Relaxed structures from a DFT study of O2 adsorbed on bare Ni(111)

They can include metastable forms and reference structures, such as a clean host or a free molecule. Learned potentials proposed many of the starting structures, and made any amorphous part.

A slab (Ni64O2, net moment 50.8 μB), relaxed in r2SCAN+rVV10 with the first 32 atoms held:
66
Lattice="9.8011 0 0 -4.9006 8.488 0 0 0 23" pbc="T T F"
Ni 0 1.415 5
Ni 2.45 1.415 5
Ni 4.901 1.415 5
Ni 7.351 1.415 5
Ni -1.225 3.537 5
Ni 1.225 3.537 5
Ni 3.675 3.537 5
Ni 6.126 3.537 5
Ni -2.45 5.659 5
Ni 0 5.659 5
Ni 2.45 5.659 5
Ni 4.901 5.659 5
Ni -3.675 7.781 5
Ni -1.225 7.781 5
Ni 1.225 7.781 5
Ni 3.675 7.781 5
Ni 1.225 0.707 7.001
Ni 3.675 0.707 7.001
Ni 6.126 0.707 7.001
Ni 8.576 0.707 7.001
Ni 0 2.829 7.001
Ni 2.45 2.829 7.001
Ni 4.901 2.829 7.001
Ni 7.351 2.829 7.001
Ni -1.225 4.951 7.001
Ni 1.225 4.951 7.001
Ni 3.675 4.951 7.001
Ni 6.126 4.951 7.001
Ni -2.45 7.073 7.001
Ni 0 7.073 7.001
Ni 2.45 7.073 7.001
Ni 4.901 7.073 7.001
Ni -1.21 2.12 8.985
Ni 1.237 2.128 8.991
Ni 3.685 2.12 8.986
Ni 6.138 2.115 8.989
Ni -2.437 4.238 8.989
Ni 4.911 4.238 8.988
Ni 0.012 4.255 9.003
Ni 2.464 4.256 9.004
Ni -1.197 6.349 9.012
Ni 1.237 6.349 9.001
Ni 3.673 6.349 9.011
Ni -3.663 6.359 8.984
Ni -4.891 8.476 8.983
Ni -2.435 8.476 8.984
Ni 0.015 8.475 8.99
Ni 2.461 8.475 8.987
Ni 0.017 1.395 10.971
Ni 2.468 1.397 10.972
Ni 4.917 1.407 10.975
Ni 7.371 1.408 10.973
Ni -1.227 3.506 10.97
Ni 1.242 3.479 10.961
Ni 3.713 3.505 10.97
Ni 6.143 3.521 10.975
Ni -2.451 5.645 10.971
Ni 4.937 5.645 10.97
Ni -3.658 7.771 10.97
Ni -1.222 7.783 10.967
Ni 1.242 7.813 10.958
Ni 3.708 7.782 10.966
Ni -0.006 5.645 11.074
Ni 2.488 5.645 11.073
O 0.561 5.607 12.817
O 1.928 5.651 12.82

A slab (Ni64O2, net moment 50.4 μB), relaxed in r2SCAN+rVV10 with the first 32 atoms held:
66
Lattice="9.8011 0 0 -4.9006 8.488 0 0 0 23" pbc="T T F"
Ni 0 1.415 5
Ni 2.45 1.415 5
Ni 4.901 1.415 5
Ni 7.351 1.415 5
Ni -1.225 3.537 5
Ni 1.225 3.537 5
Ni 3.675 3.537 5
Ni 6.126 3.537 5
Ni -2.45 5.659 5
Ni 0 5.659 5
Ni 2.45 5.659 5
Ni 4.901 5.659 5
Ni -3.675 7.781 5
Ni -1.225 7.781 5
Ni 1.225 7.781 5
Ni 3.675 7.781 5
Ni 1.225 0.707 7.001
Ni 3.675 0.707 7.001
Ni 6.126 0.707 7.001
Ni 8.576 0.707 7.001
Ni 0 2.829 7.001
Ni 2.45 2.829 7.001
Ni 4.901 2.829 7.001
Ni 7.351 2.829 7.001
Ni -1.225 4.951 7.001
Ni 1.225 4.951 7.001
Ni 3.675 4.951 7.001
Ni 6.126 4.951 7.001
Ni -2.45 7.073 7.001
Ni 0 7.073 7.001
Ni 2.45 7.073 7.001
Ni 4.901 7.073 7.001
Ni 0.009 0.003 8.988
Ni -1.206 2.137 9.024
Ni 1.222 2.124 8.993
Ni 3.68 2.118 8.988
Ni 6.145 2.122 8.985
Ni -2.421 4.239 9.024
Ni 0.007 4.238 9.018
Ni 2.445 4.232 9
Ni 4.912 4.24 8.981
Ni -1.216 6.348 8.992
Ni -3.662 6.354 8.989
Ni 1.228 6.35 8.999
Ni 3.685 6.359 8.975
Ni -2.447 8.481 8.989
Ni 0.009 8.479 8.988
Ni 2.464 8.483 8.98
Ni 0.013 1.333 11.024
Ni 2.506 1.382 10.973
Ni 4.918 1.408 10.976
Ni 7.317 1.382 10.963
Ni 3.699 3.53 10.966
Ni 6.094 3.502 10.965
Ni 4.9 5.648 10.955
Ni -2.5 5.69 11.024
Ni 2.474 5.653 10.957
Ni -3.67 7.766 10.953
Ni -1.212 7.822 10.97
Ni 1.247 7.78 10.965
Ni 3.68 7.759 10.952
Ni 1.31 3.522 11.062
Ni 0.051 5.715 11.054
Ni -1.238 3.518 11.21
O 0.135 2.699 12.177
O -1.247 5.128 12.173

A slab (Ni64O2, net moment 39.8 μB), relaxed in rev-vdW-DF2 with the first 32 atoms held:
66
Lattice="9.8913 0 0 -4.9457 8.5661 0 0 0 23.2116" pbc="T T F"
Ni 0 1.428 5.046
Ni 2.472 1.428 5.046
Ni 4.946 1.428 5.046
Ni 7.419 1.428 5.046
Ni -1.236 3.57 5.046
Ni 1.236 3.57 5.046
Ni 3.709 3.57 5.046
Ni 6.182 3.57 5.046
Ni -2.473 5.711 5.046
Ni 0 5.711 5.046
Ni 2.473 5.711 5.046
Ni 4.946 5.711 5.046
Ni -3.709 7.853 5.046
Ni -1.236 7.853 5.046
Ni 1.236 7.853 5.046
Ni 3.709 7.853 5.046
Ni 1.236 0.714 7.065
Ni 3.709 0.714 7.065
Ni 6.182 0.714 7.065
Ni 8.655 0.714 7.065
Ni 0 2.855 7.065
Ni 2.472 2.855 7.065
Ni 4.946 2.855 7.065
Ni 7.419 2.855 7.065
Ni -1.236 4.997 7.065
Ni 1.236 4.997 7.065
Ni 3.709 4.997 7.065
Ni 6.182 4.997 7.065
Ni -2.473 7.138 7.065
Ni 0 7.138 7.065
Ni 2.473 7.138 7.065
Ni 4.946 7.138 7.065
Ni 1.236 2.141 9.076
Ni 3.71 2.136 9.076
Ni 6.187 2.135 9.069
Ni -1.231 2.16 9.103
Ni -2.467 4.282 9.084
Ni -0.002 4.285 9.093
Ni 2.472 4.282 9.072
Ni 4.946 4.282 9.069
Ni -3.688 6.413 9.102
Ni -1.232 6.412 9.093
Ni 1.228 6.414 9.09
Ni 3.714 6.425 9.067
Ni -4.942 8.564 9.073
Ni -2.469 8.557 9.075
Ni 0.003 8.557 9.072
Ni 2.479 8.564 9.067
Ni 6.122 3.529 11.049
Ni 0.001 1.42 11.07
Ni 2.47 1.419 11.074
Ni 4.939 1.415 11.072
Ni 7.412 1.408 11.068
Ni 1.261 3.544 11.063
Ni 3.701 3.557 11.071
Ni 2.501 5.71 11.062
Ni 4.928 5.707 11.067
Ni -3.713 7.849 11.07
Ni -1.243 7.873 11.062
Ni 1.254 7.866 11.062
Ni 3.715 7.851 11.069
Ni -1.27 3.537 11.169
Ni -2.518 5.686 11.166
Ni 0.067 5.74 11.157
O -1.708 4.724 12.606
O -0.467 5.447 12.867

A slab (Ni64O2, net moment 40.3 μB), relaxed in vdW-DF2 with the first 32 atoms held:
66
Lattice="10.2343 0 0 -5.1172 8.8632 0 0 0 24.0166" pbc="T T F"
Ni 0 1.478 5.221
Ni 2.558 1.478 5.221
Ni 5.118 1.478 5.221
Ni 7.676 1.478 5.221
Ni -1.279 3.693 5.221
Ni 1.279 3.693 5.221
Ni 3.837 3.693 5.221
Ni 6.397 3.693 5.221
Ni -2.558 5.909 5.221
Ni 0 5.909 5.221
Ni 2.558 5.909 5.221
Ni 5.118 5.909 5.221
Ni -3.837 8.125 5.221
Ni -1.279 8.125 5.221
Ni 1.279 8.125 5.221
Ni 3.837 8.125 5.221
Ni 1.279 0.738 7.31
Ni 3.837 0.738 7.31
Ni 6.397 0.738 7.31
Ni 8.955 0.738 7.31
Ni 0 2.954 7.31
Ni 2.558 2.954 7.31
Ni 5.118 2.954 7.31
Ni 7.676 2.954 7.31
Ni -1.279 5.17 7.31
Ni 1.279 5.17 7.31
Ni 3.837 5.17 7.31
Ni 6.397 5.17 7.31
Ni -2.558 7.386 7.31
Ni 0 7.386 7.31
Ni 2.558 7.386 7.31
Ni 5.118 7.386 7.31
Ni 0.001 0.001 9.383
Ni 7.679 0 9.376
Ni -1.276 2.242 9.422
Ni 1.274 2.219 9.388
Ni 3.835 2.212 9.388
Ni 6.399 2.212 9.381
Ni -2.553 4.434 9.403
Ni -0.008 4.439 9.416
Ni 2.552 4.434 9.383
Ni 5.115 4.434 9.38
Ni -3.816 6.637 9.42
Ni -1.277 6.631 9.418
Ni 1.264 6.637 9.408
Ni 3.84 6.651 9.375
Ni -2.558 8.854 9.388
Ni -0.001 8.853 9.384
Ni 6.312 3.644 11.428
Ni 1.306 3.664 11.445
Ni 2.594 5.913 11.443
Ni 5.086 5.909 11.449
Ni 3.842 8.128 11.448
Ni -1.294 8.156 11.445
Ni 1.301 8.151 11.443
Ni -0.004 1.471 11.454
Ni 2.549 1.471 11.458
Ni 5.101 1.464 11.455
Ni 7.663 1.455 11.45
Ni 3.821 3.681 11.454
Ni -3.85 8.125 11.452
Ni -1.324 3.637 11.574
Ni -2.647 5.894 11.571
Ni 0.104 5.963 11.565
O -1.777 4.891 12.998
O -0.488 5.667 13.287

A slab (Ni64O2, net moment 42.3 μB), relaxed in RPBE with the first 32 atoms held:
66
Lattice="10.0491 0 0 -5.0245 8.7028 0 0 0 23.5819" pbc="T T F"
Ni 0 1.451 5.126
Ni 2.512 1.451 5.126
Ni 5.025 1.451 5.126
Ni 7.537 1.451 5.126
Ni -1.256 3.627 5.126
Ni 1.256 3.627 5.126
Ni 3.768 3.627 5.126
Ni 6.281 3.627 5.126
Ni -2.512 5.802 5.126
Ni 0 5.802 5.126
Ni 2.512 5.802 5.126
Ni 5.025 5.802 5.126
Ni -3.768 7.978 5.126
Ni -1.256 7.978 5.126
Ni 1.256 7.978 5.126
Ni 3.768 7.978 5.126
Ni 1.256 0.725 7.178
Ni 3.768 0.725 7.178
Ni 6.281 0.725 7.178
Ni 8.793 0.725 7.178
Ni 0 2.901 7.178
Ni 2.512 2.901 7.178
Ni 5.025 2.901 7.178
Ni 7.537 2.901 7.178
Ni -1.256 5.076 7.178
Ni 1.256 5.076 7.178
Ni 3.768 5.076 7.178
Ni 6.281 5.076 7.178
Ni -2.512 7.252 7.178
Ni 0 7.252 7.178
Ni 2.512 7.252 7.178
Ni 5.025 7.252 7.178
Ni -1.249 2.195 9.246
Ni 1.256 2.175 9.217
Ni 3.771 2.17 9.217
Ni 6.287 2.168 9.21
Ni -2.503 4.35 9.228
Ni 2.512 4.35 9.213
Ni 5.027 4.349 9.21
Ni -0.002 4.354 9.239
Ni -3.744 6.513 9.245
Ni -1.249 6.512 9.239
Ni 1.247 6.514 9.235
Ni 3.775 6.526 9.208
Ni -5.019 8.699 9.214
Ni -2.507 8.692 9.217
Ni 0.004 8.692 9.212
Ni 2.52 8.699 9.209
Ni 0.003 1.44 11.238
Ni 2.513 1.44 11.242
Ni 5.021 1.436 11.239
Ni 7.534 1.428 11.236
Ni 1.288 3.596 11.232
Ni 3.764 3.612 11.239
Ni 6.22 3.582 11.217
Ni 2.544 5.799 11.229
Ni 5.01 5.796 11.235
Ni -3.769 7.971 11.238
Ni -1.26 8.002 11.231
Ni 1.277 7.99 11.229
Ni 3.778 7.974 11.236
Ni -1.29 3.594 11.348
Ni -2.555 5.771 11.344
Ni 0.069 5.829 11.344
O -1.727 4.802 12.816
O -0.481 5.526 13.074

A slab (Ni64O2, net moment 40.1 μB), relaxed in rev-vdW-DF2 with the first 32 atoms held:
66
Lattice="9.8913 0 0 -4.9457 8.5661 0 0 0 23.2116" pbc="T T F"
Ni 0 1.428 5.046
Ni 2.472 1.428 5.046
Ni 4.946 1.428 5.046
Ni 7.419 1.428 5.046
Ni -1.236 3.57 5.046
Ni 1.236 3.57 5.046
Ni 3.709 3.57 5.046
Ni 6.182 3.57 5.046
Ni -2.473 5.711 5.046
Ni 0 5.711 5.046
Ni 2.473 5.711 5.046
Ni 4.946 5.711 5.046
Ni -3.709 7.853 5.046
Ni -1.236 7.853 5.046
Ni 1.236 7.853 5.046
Ni 3.709 7.853 5.046
Ni 1.236 0.714 7.065
Ni 3.709 0.714 7.065
Ni 6.182 0.714 7.065
Ni 8.655 0.714 7.065
Ni 0 2.855 7.065
Ni 2.472 2.855 7.065
Ni 4.946 2.855 7.065
Ni 7.419 2.855 7.065
Ni -1.236 4.997 7.065
Ni 1.236 4.997 7.065
Ni 3.709 4.997 7.065
Ni 6.182 4.997 7.065
Ni -2.473 7.138 7.065
Ni 0 7.138 7.065
Ni 2.473 7.138 7.065
Ni 4.946 7.138 7.065
Ni 1.242 2.139 9.069
Ni 3.727 2.13 9.089
Ni 6.19 2.134 9.082
Ni 8.649 2.133 9.082
Ni -2.463 4.287 9.083
Ni 0.008 4.29 9.083
Ni 2.478 4.279 9.066
Ni 4.951 4.276 9.067
Ni -3.694 6.415 9.089
Ni -1.228 6.422 9.062
Ni 1.236 6.427 9.104
Ni 3.714 6.42 9.068
Ni -4.939 8.564 9.061
Ni -2.458 8.562 9.082
Ni 0.001 8.559 9.097
Ni 2.474 8.562 9.074
Ni -1.217 3.527 11.049
Ni 0.019 1.425 11.058
Ni 2.473 1.436 11.061
Ni 1.258 3.558 11.065
Ni 3.712 3.568 11.065
Ni 6.18 3.605 11.054
Ni 2.498 5.688 11.062
Ni 4.946 5.699 11.065
Ni 1.298 7.826 11.144
Ni 3.764 7.82 11.052
Ni -3.736 7.871 11.053
Ni 4.922 1.449 11.162
Ni 7.467 1.443 11.162
Ni -2.5 5.683 11.175
Ni 0.049 5.678 11.164
Ni -1.277 7.863 11.153
O 6.198 0.717 12.247
O -1.222 6.403 12.261

A slab (Ni64O2, net moment 40.8 μB), relaxed in vdW-DF2 with the first 32 atoms held:
66
Lattice="10.2343 0 0 -5.1172 8.8632 0 0 0 24.0166" pbc="T T F"
Ni 0 1.478 5.221
Ni 2.558 1.478 5.221
Ni 5.118 1.478 5.221
Ni 7.676 1.478 5.221
Ni -1.279 3.693 5.221
Ni 1.279 3.693 5.221
Ni 3.837 3.693 5.221
Ni 6.397 3.693 5.221
Ni -2.558 5.909 5.221
Ni 0 5.909 5.221
Ni 2.558 5.909 5.221
Ni 5.118 5.909 5.221
Ni -3.837 8.125 5.221
Ni -1.279 8.125 5.221
Ni 1.279 8.125 5.221
Ni 3.837 8.125 5.221
Ni 1.279 0.738 7.31
Ni 3.837 0.738 7.31
Ni 6.397 0.738 7.31
Ni 8.955 0.738 7.31
Ni 0 2.954 7.31
Ni 2.558 2.954 7.31
Ni 5.118 2.954 7.31
Ni 7.676 2.954 7.31
Ni -1.279 5.17 7.31
Ni 1.279 5.17 7.31
Ni 3.837 5.17 7.31
Ni 6.397 5.17 7.31
Ni -2.558 7.386 7.31
Ni 0 7.386 7.31
Ni 2.558 7.386 7.31
Ni 5.118 7.386 7.31
Ni 0.002 0.002 9.369
Ni 2.573 -0.001 9.395
Ni 1.281 2.215 9.381
Ni 3.855 2.204 9.406
Ni 6.4 2.207 9.398
Ni 8.943 2.208 9.397
Ni -2.551 4.44 9.399
Ni 0.005 4.444 9.398
Ni 2.561 4.429 9.377
Ni 5.12 4.425 9.378
Ni -3.823 6.638 9.404
Ni -1.273 6.649 9.373
Ni 3.838 6.644 9.38
Ni 1.275 6.652 9.424
Ni -0.002 8.856 9.416
Ni 2.554 8.862 9.387
Ni 0.017 1.478 11.441
Ni 2.549 1.495 11.446
Ni -1.26 3.647 11.427
Ni 1.3 3.684 11.448
Ni 6.386 3.74 11.433
Ni 2.587 5.882 11.446
Ni 5.113 5.898 11.448
Ni 3.901 8.088 11.431
Ni -3.878 8.153 11.43
Ni 3.835 3.694 11.45
Ni 1.361 8.076 11.543
Ni 5.058 1.514 11.568
Ni 7.746 1.511 11.566
Ni -2.611 5.872 11.582
Ni 0.074 5.868 11.569
Ni -1.348 8.159 11.552
O 6.408 0.747 12.608
O -1.264 6.628 12.628

A slab (Ni64O2, net moment 42.9 μB), relaxed in RPBE with the first 32 atoms held:
66
Lattice="10.0491 0 0 -5.0245 8.7028 0 0 0 23.5819" pbc="T T F"
Ni 0 1.451 5.126
Ni 2.512 1.451 5.126
Ni 5.025 1.451 5.126
Ni 7.537 1.451 5.126
Ni -1.256 3.627 5.126
Ni 1.256 3.627 5.126
Ni 3.768 3.627 5.126
Ni 6.281 3.627 5.126
Ni -2.512 5.802 5.126
Ni 0 5.802 5.126
Ni 2.512 5.802 5.126
Ni 5.025 5.802 5.126
Ni -3.768 7.978 5.126
Ni -1.256 7.978 5.126
Ni 1.256 7.978 5.126
Ni 3.768 7.978 5.126
Ni 1.256 0.725 7.178
Ni 3.768 0.725 7.178
Ni 6.281 0.725 7.178
Ni 8.793 0.725 7.178
Ni 0 2.901 7.178
Ni 2.512 2.901 7.178
Ni 5.025 2.901 7.178
Ni 7.537 2.901 7.178
Ni -1.256 5.076 7.178
Ni 1.256 5.076 7.178
Ni 3.768 5.076 7.178
Ni 6.281 5.076 7.178
Ni -2.512 7.252 7.178
Ni 0 7.252 7.178
Ni 2.512 7.252 7.178
Ni 5.025 7.252 7.178
Ni 1.263 2.172 9.212
Ni 3.788 2.163 9.233
Ni 6.289 2.167 9.224
Ni 8.787 2.166 9.225
Ni 2.518 4.347 9.209
Ni 5.03 4.344 9.209
Ni -2.501 4.356 9.226
Ni 0.008 4.359 9.226
Ni -3.752 6.516 9.231
Ni -1.247 6.525 9.201
Ni 1.255 6.53 9.249
Ni 3.773 6.522 9.211
Ni -5.017 8.701 9.203
Ni -2.496 8.699 9.225
Ni 0.001 8.694 9.241
Ni 2.513 8.699 9.216
Ni 0.02 1.446 11.228
Ni 2.516 1.458 11.231
Ni -1.236 3.577 11.216
Ni 1.28 3.615 11.234
Ni 3.773 3.623 11.235
Ni 6.278 3.668 11.222
Ni 2.537 5.779 11.232
Ni 5.026 5.789 11.234
Ni 3.828 7.942 11.221
Ni -3.797 7.997 11.221
Ni 5.005 1.468 11.338
Ni 7.582 1.462 11.338
Ni -2.535 5.777 11.349
Ni 0.047 5.771 11.339
Ni -1.301 7.978 11.329
Ni 1.325 7.959 11.322
O 6.296 0.733 12.441
O -1.239 6.5 12.455
